Relaxed point defects in SnSe (Cmcm)

Each is one defect in a periodic cell, named by the atoms that it adds and removes. Nearby atoms may have rearranged, and its site needn't be the most stable one. Unless it was free, the lattice is the bulk crystal's, which may come from another functional.

One Sn vacancy (Se24Sn23, charge +2), relaxed in HSE06:
47
Lattice="0 11.7871 0 -6.3732 5.8935 8.4484 6.3732 5.8935 8.4484" pbc="T T T"
Se 0.578 1.811 1.048
Se 2.034 13.491 2.952
Sn -0.363 10.503 3.091
Se -1.962 13.751 3.142
Se 0.075 7.828 3.218
Sn 1.947 4.398 3.431
Sn -3.779 13.156 5.164
Se -0.064 4.077 5.324
Sn -1.628 7.206 5.27
Se 2.007 9.915 5.31
Sn 2.582 7.267 5.385
Se -2.303 9.898 5.369
Sn 0.266 13.178 5.446
Sn -4.441 10.333 7.108
Se 0.104 7.773 7.397
Se 4.406 7.848 7.418
Sn -0.414 10.435 7.45
Sn 3.735 10.508 7.38
Se -2.057 13.638 7.364
Se 2.223 13.636 7.42
Sn -2.596 16.328 7.413
Sn 1.699 16.333 7.46
Se -4.329 7.641 7.598
Sn -1.652 7.237 9.506
Sn 2.66 7.219 9.501
Se -2.216 9.945 9.506
Se 2 9.888 9.5
Sn -3.816 12.999 9.503
Sn 0.44 13.122 9.504
Sn 4.682 13.2 9.505
Se -4.435 15.701 9.501
Se -0.14 15.796 9.498
Se 4.17 15.887 9.504
Sn 1.695 16.33 11.541
Sn -0.408 10.435 11.561
Sn 3.729 10.514 11.635
Se -2.062 13.643 11.649
Se 2.218 13.634 11.597
Sn -2.606 16.334 11.607
Se 0.107 19.559 11.62
Se -2.302 9.919 13.63
Sn 0.268 13.179 13.572
Se 2.007 9.904 13.703
Se -0.075 15.868 13.674
Sn -1.638 19.015 13.736
Se 0.066 19.61 15.798
Sn -0.326 22.289 15.956

One Sn vacancy (Se24Sn23, charge +1, atomic moments summing to 0.7 μB), relaxed in HSE06:
47
Lattice="0 11.7871 0 -6.3732 5.8935 8.4484 6.3732 5.8935 8.4484" pbc="T T T"
Se 0.57 1.969 1.203
Se 2.018 13.459 3.027
Sn -0.333 10.537 3.091
Se 0.079 7.871 3.184
Se -2.02 13.698 3.218
Sn 1.96 4.353 3.376
Sn -3.882 13.137 5.205
Se -0.051 4.096 5.308
Sn -1.778 7.335 5.314
Se 2.029 9.93 5.323
Se -2.267 10.054 5.323
Sn 2.576 7.281 5.409
Sn 0.2 13.2 5.432
Se -4.083 7.418 7.201
Sn -4.454 10.046 7.297
Se 0.07 7.77 7.397
Se 4.433 7.874 7.443
Sn -0.402 10.434 7.432
Sn 3.75 10.527 7.393
Se -2.114 13.569 7.397
Se 2.197 13.63 7.416
Sn -2.51 16.26 7.399
Sn 1.736 16.324 7.439
Sn -1.72 7.24 9.465
Sn 2.661 7.223 9.503
Se -2.255 9.921 9.472
Se 2.027 9.898 9.517
Sn 0.381 13.154 9.492
Sn 4.676 13.25 9.53
Se -4.397 15.767 9.453
Se -0.126 15.832 9.492
Se 4.195 15.946 9.486
Sn -3.975 13.06 9.552
Se 2.24 13.645 11.549
Sn -0.392 10.4 11.568
Se -2.128 13.59 11.592
Sn -2.507 16.274 11.639
Sn 1.696 16.334 11.601
Se 0.059 19.518 11.602
Sn 3.796 10.486 11.661
Se -2.292 9.98 13.633
Sn 0.373 13.117 13.583
Se 2.02 9.93 13.677
Se -0.09 15.802 13.665
Sn -1.685 19.083 13.749
Se 0.045 19.629 15.776
Sn -0.242 22.326 15.98

One interstitial Se atom (Se25Sn24), loosely relaxed in r2SCAN+rVV10:
49
Lattice="0 11.7871 0 -6.3732 5.8935 8.4484 6.3732 5.8935 8.4484" pbc="T T T"
Sn 0.465 1.36 1.031
Se -0.058 4.121 1.047
Sn 1.78 4.599 3.132
Sn -0.359 10.319 3.124
Se 2.197 13.719 3.135
Se -2.021 13.61 3.162
Se -0.038 7.588 3.285
Se -0.005 4.044 5.214
Sn 2.575 7.236 5.246
Sn 0.414 13.144 5.207
Sn -1.801 7.264 5.324
Se -2.206 9.941 5.298
Se 2.052 9.918 5.253
Sn -3.855 13.181 5.29
Sn -2.157 16.365 7.119
Sn -0.312 10.486 7.298
Se 2.216 13.604 7.349
Se 4.363 7.745 7.395
Se 0.115 7.775 7.383
Se -4.156 7.879 7.426
Sn 3.842 10.414 7.427
Sn -4.638 10.535 7.397
Se -2.023 13.664 7.448
Sn 1.854 16.298 7.406
Sn 2.561 7.222 9.484
Sn -1.623 7.544 9.498
Se 2.031 9.895 9.51
Se -2.122 10.144 9.513
Sn -3.683 12.853 9.506
Sn 4.616 13.056 9.498
Sn 0.406 13.214 9.507
Se -4.972 15.226 9.512
Se 4.13 15.762 9.491
Se 0.008 15.892 9.492
Se -3.466 17.106 9.467
Se -2.011 13.707 11.549
Sn 3.891 10.391 11.579
Sn 1.823 16.322 11.615
Se 0.099 19.547 11.644
Sn -0.28 10.477 11.706
Se 2.231 13.632 11.651
Sn -2.241 16.406 11.91
Se -2.189 9.993 13.708
Sn -1.852 19.097 13.691
Se 2.093 9.973 13.764
Sn 0.467 13.134 13.789
Se -0.034 15.821 13.756
Se -0.048 19.367 15.71
Sn -0.327 22.105 15.897

One interstitial Se atom (Se25Sn24, charge +2), loosely relaxed in r2SCAN+rVV10:
49
Lattice="0 11.7871 0 -6.3732 5.8935 8.4484 6.3732 5.8935 8.4484" pbc="T T T"
Sn 0.482 1.299 1.109
Se -0.078 4.084 1.108
Se 0.111 7.732 3.092
Sn -0.435 10.441 3.072
Se -2.012 13.742 3.14
Sn 1.66 4.584 3.258
Se 2.135 13.599 3.317
Sn -1.724 7.301 5.198
Se 2.002 9.917 5.239
Se -2.166 9.967 5.166
Sn -3.79 13.231 5.238
Se -0.142 4.007 5.301
Sn 2.611 7.202 5.279
Sn 0.341 13.122 5.326
Sn -0.19 10.376 7.042
Se 0.116 7.685 7.332
Sn -2.543 16.536 7.277
Se 4.358 7.796 7.388
Se -4.104 7.866 7.424
Sn -4.932 10.43 7.376
Sn 3.745 10.462 7.41
Se 2.164 13.601 7.392
Se -2.09 13.906 7.396
Sn 1.678 16.322 7.41
Se -2.478 11.359 8.493
Sn -1.492 6.977 9.41
Se -4.313 16.262 9.445
Sn 2.623 7.235 9.495
Se 1.956 9.919 9.484
Sn 0.377 13.104 9.521
Sn 4.633 13.101 9.496
Se -0.105 15.823 9.521
Se 4.13 15.794 9.459
Sn -4.005 13.539 9.596
Se -2.491 9.487 9.945
Sn 3.766 10.523 11.543
Se 2.188 13.604 11.62
Se -2.076 13.762 11.626
Sn 1.724 16.318 11.568
Sn -2.54 16.462 11.629
Sn -0.44 10.355 11.717
Se 0.119 19.465 11.674
Se -0.12 15.778 13.649
Se 1.994 10.02 13.682
Se -2.198 9.895 13.808
Sn 0.479 13.077 13.781
Sn -1.729 19.004 13.76
Se 0.151 19.4 15.879
Sn -0.391 22.146 15.882

One interstitial Se atom (Se25Sn24, charge +1, atomic moments summing to 0.7 μB), loosely relaxed in r2SCAN+rVV10:
49
Lattice="0 11.7871 0 -6.3732 5.8935 8.4484 6.3732 5.8935 8.4484" pbc="T T T"
Sn 0.407 1.373 1.087
Se -0.065 4.086 1.079
Sn 1.768 4.571 3.141
Se -2.06 13.671 3.108
Sn -0.485 10.485 3.197
Se 2.251 13.688 3.169
Se 0.058 7.769 3.265
Se -0.016 4.104 5.156
Sn -3.827 13.223 5.182
Sn -1.809 7.219 5.292
Se -2.173 9.92 5.331
Sn 0.472 13.125 5.255
Sn 2.51 7.26 5.392
Se 2.011 9.969 5.358
Se -1.791 14.117 6.918
Sn -0.247 10.132 7.345
Se 0.036 7.382 7.448
Se -4.177 7.724 7.404
Se 4.345 7.766 7.446
Sn -4.62 10.44 7.383
Sn 3.864 10.456 7.427
Se 2.205 13.641 7.384
Sn 1.614 16.383 7.395
Sn -2.766 16.638 7.466
Se -1.98 12.242 8.342
Sn 2.49 7.302 9.488
Se -2.18 9.696 9.524
Se 2.012 10.022 9.503
Sn 4.7 13.119 9.51
Se -0.163 15.698 9.497
Se 4.125 15.783 9.535
Sn -1.701 7.066 9.628
Sn 0.594 13.058 9.582
Se -4.351 15.907 9.566
Sn -4.12 13.221 9.886
Sn 3.845 10.459 11.624
Sn 1.639 16.372 11.564
Sn -0.459 10.399 11.661
Se -2.109 13.61 11.743
Se 2.256 13.7 11.738
Sn -2.516 16.28 11.703
Se 0.12 19.496 11.668
Se 1.962 10.01 13.691
Se -0.089 15.872 13.728
Se -2.233 9.872 13.76
Sn 0.382 13.161 13.768
Sn -1.668 18.986 13.817
Se 0.14 19.553 15.889
Sn -0.503 22.239 15.873

One interstitial Se atom (Se25Sn24, charge +2), relaxed in HSE06:
49
Lattice="0 11.7871 0 -6.3732 5.8935 8.4484 6.3732 5.8935 8.4484" pbc="T T T"
Se -0.105 4.044 1.147
Sn 0.464 1.198 1.217
Se 0.126 7.763 3.112
Sn -0.445 10.43 3.084
Se -2.002 13.761 3.138
Sn 1.691 4.583 3.308
Se 2.155 13.606 3.336
Se -2.143 9.957 5.147
Sn -1.687 7.294 5.175
Se 2.012 9.926 5.245
Sn -3.812 13.258 5.224
Se -0.154 4.033 5.32
Sn 2.645 7.228 5.312
Sn 0.355 13.167 5.35
Sn -0.175 10.411 7.023
Se 0.113 7.732 7.346
Sn -2.534 16.517 7.277
Se -4.141 7.64 7.414
Se 4.386 7.823 7.403
Sn 3.744 10.483 7.42
Se 2.179 13.652 7.401
Se -2.09 13.903 7.439
Sn 1.676 16.346 7.402
Sn -5.001 10.055 7.481
Se -2.733 11.178 8.269
Sn -1.485 6.98 9.401
Sn 2.629 7.272 9.49
Se 1.957 9.927 9.492
Sn 0.36 13.149 9.472
Sn 4.676 13.093 9.505
Se 4.122 15.778 9.471
Se -0.094 15.866 9.548
Se -4.28 16.283 9.464
Sn -3.959 13.519 9.575
Se -2.549 9.507 9.911
Sn 1.826 16.353 11.514
Sn 3.728 10.523 11.566
Se 2.178 13.642 11.587
Sn -2.546 16.441 11.609
Se 0.12 19.552 11.641
Sn -0.463 10.413 11.682
Se -2.008 13.76 11.689
Se 1.979 10.046 13.693
Sn 0.408 13.132 13.659
Se -0.002 15.916 13.75
Sn -1.684 19.013 13.737
Se -2.222 9.907 13.784
Se 0.149 19.439 15.877
Sn -0.402 22.124 15.865

One interstitial Se atom (Se25Sn24, charge +1, atomic moments summing to 0.7 μB), relaxed in HSE06:
49
Lattice="0 11.7871 0 -6.3732 5.8935 8.4484 6.3732 5.8935 8.4484" pbc="T T T"
Sn 0.419 1.378 1.088
Se -0.069 4.072 1.082
Sn 1.761 4.55 3.147
Se -2.046 13.675 3.116
Sn -0.486 10.482 3.193
Se 2.26 13.683 3.17
Se 0.042 7.779 3.27
Se -0.023 4.093 5.169
Sn 0.481 13.128 5.249
Sn -3.828 13.222 5.179
Sn -1.8 7.23 5.303
Se -2.185 9.921 5.321
Sn 2.519 7.25 5.393
Se 2.007 9.949 5.35
Se -1.785 14.12 6.917
Sn -0.258 10.135 7.34
Se 0.038 7.379 7.449
Se -4.171 7.723 7.4
Se 4.354 7.775 7.443
Sn -4.626 10.439 7.39
Sn 3.844 10.456 7.423
Se 2.215 13.639 7.39
Sn 1.621 16.368 7.396
Sn -2.76 16.644 7.469
Se -1.968 12.287 8.346
Sn 2.508 7.298 9.494
Se -2.185 9.71 9.506
Se 2.009 10.009 9.508
Sn 4.698 13.131 9.513
Se -0.156 15.7 9.494
Se 4.123 15.789 9.533
Sn -1.688 7.088 9.621
Sn 0.602 13.076 9.58
Se -4.357 15.897 9.552
Sn -4.134 13.214 9.901
Sn 3.837 10.457 11.619
Sn 1.628 16.359 11.567
Sn -0.464 10.393 11.656
Se -2.118 13.613 11.736
Se 2.258 13.697 11.73
Sn -2.528 16.284 11.702
Se 0.121 19.502 11.67
Se 1.969 9.998 13.701
Se -0.087 15.855 13.735
Se -2.244 9.871 13.765
Sn 0.389 13.153 13.771
Sn -1.67 18.995 13.814
Se 0.128 19.563 15.886
Sn -0.497 22.238 15.868

One interstitial Se atom (Se25Sn24), relaxed in HSE06:
49
Lattice="0 11.7871 0 -6.3732 5.8935 8.4484 6.3732 5.8935 8.4484" pbc="T T T"
Sn 0.462 1.36 1.033
Se -0.06 4.115 1.047
Sn 1.769 4.586 3.127
Sn -0.366 10.314 3.128
Se 2.199 13.708 3.122
Se -2.022 13.62 3.166
Se -0.031 7.588 3.278
Se 0.005 4.037 5.207
Sn 2.574 7.253 5.246
Sn 0.431 13.147 5.202
Sn -1.793 7.273 5.319
Se -2.211 9.94 5.3
Se 2.05 9.924 5.255
Sn -3.84 13.19 5.294
Sn -2.16 16.366 7.119
Sn -0.324 10.482 7.299
Se 0.12 7.786 7.38
Se 4.356 7.752 7.388
Se -4.156 7.869 7.437
Sn 3.844 10.411 7.422
Sn -4.642 10.522 7.403
Se 2.219 13.613 7.352
Se -2.018 13.667 7.45
Sn 1.85 16.299 7.403
Sn 2.568 7.232 9.49
Sn -1.619 7.537 9.501
Se 2.038 9.893 9.507
Se -2.134 10.136 9.511
Sn -3.67 12.871 9.506
Sn 4.611 13.067 9.502
Sn 0.416 13.206 9.507
Se -4.98 15.241 9.509
Se 4.121 15.757 9.491
Se 0.02 15.881 9.493
Se -3.509 17.095 9.467
Se -2.008 13.7 11.549
Sn 3.883 10.393 11.583
Se 2.232 13.639 11.649
Sn 1.825 16.319 11.614
Se 0.107 19.556 11.646
Sn -0.3 10.473 11.702
Sn -2.233 16.399 11.901
Se -2.196 9.99 13.708
Sn -1.836 19.103 13.698
Se 2.085 9.972 13.761
Sn 0.475 13.139 13.797
Se -0.02 15.811 13.765
Se -0.04 19.363 15.72
Sn -0.34 22.099 15.887

One interstitial Se atom (Se25Sn24, charge -2), relaxed in HSE06:
49
Lattice="0 11.7871 0 -6.3732 5.8935 8.4484 6.3732 5.8935 8.4484" pbc="T T T"
Sn 0.313 1.376 1.084
Se -0.135 4.068 1.093
Se 0.097 7.735 3.145
Se -2.179 13.489 3.12
Se 2.198 13.644 3.089
Sn 1.728 4.517 3.219
Sn -0.364 10.417 3.225
Sn -2.421 4.422 3.252
Sn -1.669 7.102 5.17
Se -0.116 4.052 5.324
Se 2.014 9.954 5.272
Sn 0.228 13.161 5.308
Sn 2.341 7.283 5.383
Se -2.173 9.707 5.356
Se -2.096 12.791 6.849
Sn 3.89 10.363 7.329
Sn 1.922 16.373 7.312
Se -0.032 7.614 7.449
Se 4.242 7.667 7.422
Sn -4.622 10.421 7.445
Sn -0.383 10.36 7.375
Se -4.254 7.734 7.465
Se 2.116 13.67 7.478
Sn -2.767 16.725 7.534
Se -1.408 14.905 9.105
Sn -3.502 13.213 9.303
Sn 2.155 7.558 9.487
Se -2.192 10.019 9.501
Se 2.098 10.377 9.534
Sn 0.475 12.813 9.479
Sn 4.587 13.135 9.496
Se 4.198 15.807 9.522
Se -4.566 15.867 9.495
Sn -1.829 7.283 9.59
Se 0.645 16.931 9.652
Sn -2.383 16.092 11.43
Se 2.081 13.627 11.546
Sn -0.452 10.497 11.648
Se -0.024 19.624 11.605
Sn 2.032 16.321 11.832
Se -2.144 13.401 11.92
Sn 2.315 18.992 13.574
Se -2.237 9.877 13.714
Sn 0.23 13.182 13.745
Se -0.069 15.87 13.729
Sn -1.815 18.996 13.737
Se 2.065 9.931 13.804
Se 0.015 19.472 15.812
Sn -0.373 22.162 15.904

Sn in place of one Se atom (Se23Sn25), relaxed in r2SCAN+rVV10:
48
Lattice="0 11.7871 0 -6.3732 5.8935 8.4484 6.3732 5.8935 8.4484" pbc="T T T"
Sn 0.729 1.324 1.024
Sn -0.372 4.066 1.11
Se 0.09 7.769 3.092
Se -1.965 13.767 3.126
Sn -0.353 10.473 3.178
Se 2.313 13.647 3.228
Sn 1.58 4.507 3.256
Sn -1.639 7.244 5.247
Se -2.191 9.94 5.206
Se 1.991 9.873 5.207
Se -0.108 3.998 5.343
Sn 2.578 7.2 5.287
Sn -3.784 13.105 5.264
Sn 0.432 13.101 5.258
Se -4.055 7.748 7.312
Sn -4.836 10.351 7.326
Se 0.14 7.806 7.364
Se 4.391 7.844 7.415
Sn -0.49 10.474 7.413
Se -2.047 13.593 7.409
Se 2.198 13.618 7.394
Sn -2.537 16.297 7.393
Sn 1.742 16.313 7.402
Sn 3.737 10.528 7.456
Sn -1.554 7.197 9.502
Sn 2.68 7.19 9.498
Se -2.241 9.877 9.494
Se 1.94 9.875 9.504
Sn -3.888 13.099 9.514
Sn 0.36 13.148 9.495
Sn 4.571 13.234 9.492
Se -4.297 15.799 9.506
Se -0.074 15.84 9.499
Se 4.173 15.943 9.505
Sn -0.502 10.471 11.591
Sn 3.688 10.562 11.594
Se -2.041 13.61 11.612
Se 2.193 13.611 11.613
Sn -2.548 16.315 11.639
Sn 1.746 16.307 11.603
Se 0.132 19.592 11.657
Sn 0.411 13.092 13.715
Se -0.111 15.78 13.658
Se 1.984 9.868 13.806
Se -2.194 9.957 13.8
Sn -1.668 19.048 13.752
Se 0.09 19.564 15.913
Sn -0.36 22.267 15.852

Sn in place of one Se atom (Se23Sn25, charge +2), relaxed in r2SCAN+rVV10:
48
Lattice="0 11.7871 0 -6.3732 5.8935 8.4484 6.3732 5.8935 8.4484" pbc="T T T"
Sn 0.41 1.857 1.044
Sn 0.398 5.104 1.079
Sn -0.435 10.547 3.087
Se 0.038 7.875 3.23
Se 2.181 13.405 3.182
Se -2.039 13.65 3.168
Sn 1.936 4.207 3.508
Sn -3.876 13.11 5.215
Se -0.081 3.979 5.325
Sn 2.473 7.231 5.338
Sn -1.731 7.291 5.261
Se 2.035 9.929 5.319
Se -2.246 10.034 5.314
Sn 0.35 13.059 5.382
Sn -4.454 10.116 7.067
Se -4.188 7.524 7.365
Se 0.065 7.733 7.391
Se 4.325 7.74 7.394
Sn 3.808 10.433 7.362
Se -2.088 13.605 7.362
Se 2.223 13.627 7.407
Sn -2.606 16.328 7.415
Sn 1.664 16.32 7.448
Sn -0.368 10.413 7.461
Sn -1.708 7.242 9.501
Sn 2.567 7.21 9.505
Se -2.245 9.944 9.496
Se 2.045 9.939 9.497
Sn -3.727 13.136 9.504
Sn 0.445 13.105 9.498
Sn 4.6 13.229 9.493
Se -4.418 15.753 9.505
Se -0.149 15.782 9.499
Se 4.118 15.997 9.507
Sn -0.375 10.418 11.545
Se 2.214 13.618 11.608
Sn -2.597 16.33 11.602
Sn 1.664 16.308 11.566
Se 0.067 19.524 11.614
Sn 3.795 10.447 11.655
Se -2.092 13.604 11.653
Sn 0.332 13.067 13.622
Se 2.025 9.914 13.691
Se -2.246 10.042 13.681
Se -0.09 15.773 13.679
Sn -1.723 19.079 13.738
Se 0.027 19.67 15.782
Sn -0.417 22.345 15.948

Sn in place of one Se atom (Se23Sn25, charge +1, atomic moments summing to 0.6 μB), relaxed in r2SCAN+rVV10:
48
Lattice="0 11.7871 0 -6.3732 5.8935 8.4484 6.3732 5.8935 8.4484" pbc="T T T"
Sn 0.725 1.231 1.029
Sn -0.46 3.967 1.109
Se 0.109 7.802 3.117
Se -1.945 13.817 3.082
Sn -0.399 10.491 3.159
Se 2.307 13.531 3.237
Sn 1.723 4.37 3.259
Se 1.998 9.898 5.227
Se -2.229 9.955 5.24
Sn -3.775 13.156 5.24
Se -0.068 4.03 5.31
Sn 2.588 7.247 5.315
Sn -1.629 7.25 5.254
Sn 0.377 13.124 5.297
Se -4.062 7.636 7.306
Sn -4.682 10.239 7.33
Se 0.138 7.82 7.37
Sn -0.486 10.484 7.415
Sn 3.65 10.592 7.423
Se -2.046 13.595 7.392
Se 2.193 13.61 7.393
Sn -2.507 16.301 7.412
Sn 1.734 16.314 7.403
Se 4.412 7.894 7.458
Sn -1.557 7.199 9.5
Sn 2.673 7.19 9.498
Se -2.254 9.878 9.495
Se 1.921 9.89 9.499
Sn -3.894 13.104 9.505
Sn 0.363 13.149 9.495
Sn 4.61 13.237 9.491
Se -4.283 15.798 9.508
Se -0.082 15.839 9.498
Se 4.147 15.94 9.506
Sn -0.489 10.476 11.589
Sn 3.612 10.629 11.609
Se -2.045 13.597 11.625
Se 2.189 13.603 11.612
Sn -2.513 16.305 11.623
Sn 1.734 16.309 11.609
Se 0.133 19.6 11.645
Sn 0.362 13.118 13.68
Se -0.075 15.812 13.696
Sn -1.651 19.054 13.745
Se 1.986 9.902 13.794
Se -2.228 9.975 13.764
Se 0.107 19.592 15.891
Sn -0.395 22.285 15.87

Sn in place of one Se atom (Se23Sn25, charge +2), loosely relaxed in HSE06:
48
Lattice="0 11.7871 0 -6.3732 5.8935 8.4484 6.3732 5.8935 8.4484" pbc="T T T"
Sn 0.427 1.847 1.045
Sn 0.435 5.118 1.076
Sn -0.446 10.55 3.08
Se 0.046 7.881 3.217
Se 2.19 13.396 3.2
Se -2.045 13.659 3.173
Sn 1.943 4.197 3.517
Sn -3.881 13.116 5.232
Se -0.074 3.965 5.325
Sn 2.469 7.238 5.326
Sn -1.712 7.302 5.256
Se 2.028 9.923 5.326
Se -2.26 10.039 5.323
Sn 0.349 13.052 5.397
Sn -4.449 10.108 7.053
Se -4.18 7.518 7.347
Se 0.073 7.74 7.395
Se 4.32 7.746 7.387
Sn 3.804 10.437 7.361
Se -2.094 13.624 7.376
Se 2.223 13.643 7.404
Sn -2.605 16.328 7.408
Sn -0.38 10.409 7.471
Sn 1.649 16.321 7.457
Sn -1.697 7.246 9.502
Sn 2.561 7.215 9.505
Se -2.242 9.931 9.497
Se 2.046 9.936 9.495
Sn -3.735 13.113 9.506
Sn 0.451 13.108 9.5
Sn 4.608 13.225 9.496
Se -4.417 15.717 9.503
Se -0.161 15.773 9.5
Se 4.107 15.992 9.507
Sn -0.384 10.415 11.532
Se -2.097 13.623 11.64
Se 2.214 13.634 11.61
Sn -2.599 16.329 11.605
Sn 1.651 16.311 11.555
Se 0.075 19.534 11.613
Sn 3.787 10.452 11.654
Sn 0.334 13.058 13.608
Se 2.02 9.905 13.686
Se -2.259 10.049 13.674
Se -0.084 15.759 13.675
Sn -1.708 19.092 13.745
Se 0.035 19.674 15.795
Sn -0.429 22.348 15.953

Sn in place of one Se atom (Se23Sn25, charge +1, atomic moments summing to 0.6 μB), relaxed in HSE06:
48
Lattice="0 11.7871 0 -6.3732 5.8935 8.4484 6.3732 5.8935 8.4484" pbc="T T T"
Sn 0.726 1.229 1.03
Sn -0.476 3.978 1.11
Se 0.113 7.804 3.12
Se -1.943 13.835 3.078
Sn -0.414 10.481 3.165
Se 2.307 13.527 3.232
Sn 1.736 4.365 3.26
Se -2.231 9.948 5.249
Se 1.989 9.899 5.227
Sn -3.774 13.164 5.238
Se -0.069 4.023 5.293
Sn -1.626 7.256 5.257
Sn 2.587 7.255 5.32
Sn 0.385 13.122 5.315
Se -4.063 7.633 7.31
Sn -4.672 10.234 7.326
Se 0.143 7.828 7.374
Sn -0.484 10.48 7.416
Sn 3.645 10.587 7.411
Se -2.046 13.607 7.395
Se 2.203 13.619 7.394
Sn -2.509 16.306 7.401
Sn 1.717 16.309 7.399
Se 4.41 7.906 7.461
Sn -1.562 7.205 9.5
Sn 2.668 7.201 9.499
Se -2.245 9.874 9.497
Se 1.939 9.882 9.497
Sn -3.889 13.078 9.507
Sn 0.382 13.158 9.496
Sn 4.616 13.23 9.494
Se -4.288 15.785 9.508
Se -0.093 15.835 9.499
Se 4.144 15.927 9.504
Sn -0.485 10.474 11.585
Sn 3.602 10.628 11.615
Se -2.043 13.608 11.622
Se 2.195 13.613 11.614
Sn -2.514 16.307 11.628
Sn 1.719 16.307 11.61
Se 0.136 19.61 11.64
Sn 0.367 13.117 13.668
Se -0.075 15.802 13.711
Sn -1.646 19.059 13.748
Se 1.979 9.899 13.794
Se -2.23 9.968 13.755
Se 0.112 19.596 15.89
Sn -0.408 22.276 15.859

Sn in place of one Se atom (Se23Sn25), relaxed in HSE06:
48
Lattice="0 11.7871 0 -6.3732 5.8935 8.4484 6.3732 5.8935 8.4484" pbc="T T T"
Sn 0.737 1.315 1.024
Sn -0.39 4.065 1.109
Se 0.096 7.767 3.092
Se -1.967 13.783 3.121
Sn -0.373 10.459 3.179
Se 2.313 13.651 3.222
Sn 1.598 4.507 3.262
Sn -1.632 7.252 5.25
Se -2.195 9.935 5.216
Se 1.979 9.873 5.204
Se -0.108 3.993 5.327
Sn 2.583 7.213 5.292
Sn -3.783 13.113 5.261
Sn 0.435 13.107 5.269
Se -4.056 7.75 7.319
Sn -4.823 10.346 7.323
Se 0.144 7.813 7.366
Se 4.389 7.854 7.417
Sn -0.488 10.467 7.412
Sn 3.736 10.524 7.443
Se -2.045 13.608 7.408
Se 2.205 13.626 7.391
Sn -2.537 16.304 7.386
Sn 1.724 16.309 7.398
Sn -1.557 7.205 9.503
Sn 2.673 7.193 9.499
Se -2.237 9.872 9.495
Se 1.958 9.864 9.504
Sn -3.879 13.076 9.515
Sn 0.379 13.158 9.496
Sn 4.579 13.24 9.494
Se -4.301 15.783 9.505
Se -0.078 15.836 9.5
Se 4.158 15.933 9.505
Sn -0.501 10.464 11.588
Sn 3.683 10.564 11.603
Se -2.036 13.621 11.609
Se 2.198 13.621 11.618
Sn -2.552 16.317 11.642
Sn 1.73 16.306 11.605
Se 0.135 19.599 11.652
Sn 0.412 13.096 13.707
Se -0.111 15.772 13.672
Se 1.973 9.864 13.812
Se -2.196 9.951 13.792
Sn -1.659 19.054 13.755
Sn -0.38 22.251 15.848
Se 0.099 19.559 15.914

Sn in place of one Se atom (Se23Sn25, charge -1, atomic moments summing to 0.6 μB), relaxed in HSE06:
48
Lattice="0 11.7871 0 -6.3732 5.8935 8.4484 6.3732 5.8935 8.4484" pbc="T T T"
Sn 0.657 1.268 1.042
Sn -0.309 4.005 1.066
Se 0.078 7.712 3.099
Sn 1.586 4.61 3.24
Sn -0.337 10.42 3.182
Se -2.001 13.727 3.177
Se 2.279 13.713 3.215
Se -2.185 9.931 5.225
Se 1.975 9.876 5.199
Sn 0.452 13.119 5.248
Se -0.108 4.006 5.332
Sn -1.685 7.249 5.262
Sn 2.582 7.202 5.261
Sn -3.8 13.106 5.292
Se -4.095 7.82 7.342
Sn -4.798 10.487 7.325
Se 0.114 7.78 7.373
Se 4.37 7.828 7.387
Sn -0.462 10.451 7.408
Se -2.034 13.638 7.419
Se 2.202 13.648 7.39
Sn -2.565 16.322 7.37
Sn 1.728 16.325 7.395
Sn 3.796 10.496 7.486
Sn -1.618 7.204 9.501
Sn 2.66 7.202 9.502
Se -2.225 9.881 9.498
Se 1.964 9.871 9.507
Sn -3.851 13.09 9.507
Sn 0.392 13.164 9.498
Sn 4.578 13.219 9.499
Se -4.326 15.77 9.504
Se -0.069 15.841 9.501
Se 4.174 15.911 9.504
Sn 3.782 10.506 11.544
Sn -0.467 10.448 11.6
Se -2.025 13.645 11.595
Se 2.202 13.643 11.619
Sn 1.73 16.321 11.616
Se 0.105 19.565 11.646
Sn -2.572 16.327 11.65
Sn 0.446 13.115 13.744
Se -0.107 15.787 13.671
Sn -1.704 19.046 13.743
Se -2.189 9.943 13.781
Se 1.975 9.88 13.808
Sn -0.341 22.211 15.838
Se 0.079 19.503 15.91

Sn in place of one Se atom (Se23Sn25, charge -2), relaxed in HSE06:
48
Lattice="0 11.7871 0 -6.3732 5.8935 8.4484 6.3732 5.8935 8.4484" pbc="T T T"
Sn 0.58 1.174 1.047
Sn -0.243 3.888 1.05
Se 0.07 7.634 3.111
Sn 1.564 4.718 3.211
Sn -0.31 10.375 3.166
Se -2.031 13.687 3.199
Se 2.255 13.767 3.186
Sn 2.565 7.223 5.229
Se -2.187 9.916 5.235
Se 1.968 9.927 5.188
Sn 0.487 13.113 5.214
Se -0.116 4.003 5.328
Sn -1.725 7.247 5.265
Sn -3.834 13.152 5.317
Sn -4.808 10.61 7.349
Se 0.092 7.726 7.379
Se 4.347 7.798 7.365
Se -4.123 7.88 7.372
Sn -0.441 10.411 7.39
Se -2.027 13.663 7.42
Se 2.207 13.675 7.379
Sn -2.587 16.337 7.375
Sn 1.717 16.347 7.38
Sn 3.89 10.467 7.518
Sn -1.694 7.233 9.495
Sn 2.611 7.262 9.496
Se -2.217 9.907 9.496
Se 1.975 9.934 9.505
Sn -3.813 13.087 9.498
Sn 0.431 13.151 9.496
Sn 4.602 13.183 9.498
Se -4.367 15.738 9.5
Se -0.061 15.827 9.499
Se 4.187 15.861 9.499
Sn 3.893 10.467 11.493
Sn -0.441 10.41 11.615
Se -2.019 13.665 11.585
Se 2.209 13.676 11.624
Sn -2.596 16.336 11.638
Sn 1.715 16.348 11.629
Se 0.084 19.511 11.63
Se -0.111 15.787 13.673
Sn -1.737 19.039 13.732
Se -2.189 9.923 13.763
Se 1.971 9.957 13.811
Sn 0.49 13.109 13.777
Sn -0.311 22.166 15.842
Se 0.072 19.424 15.891
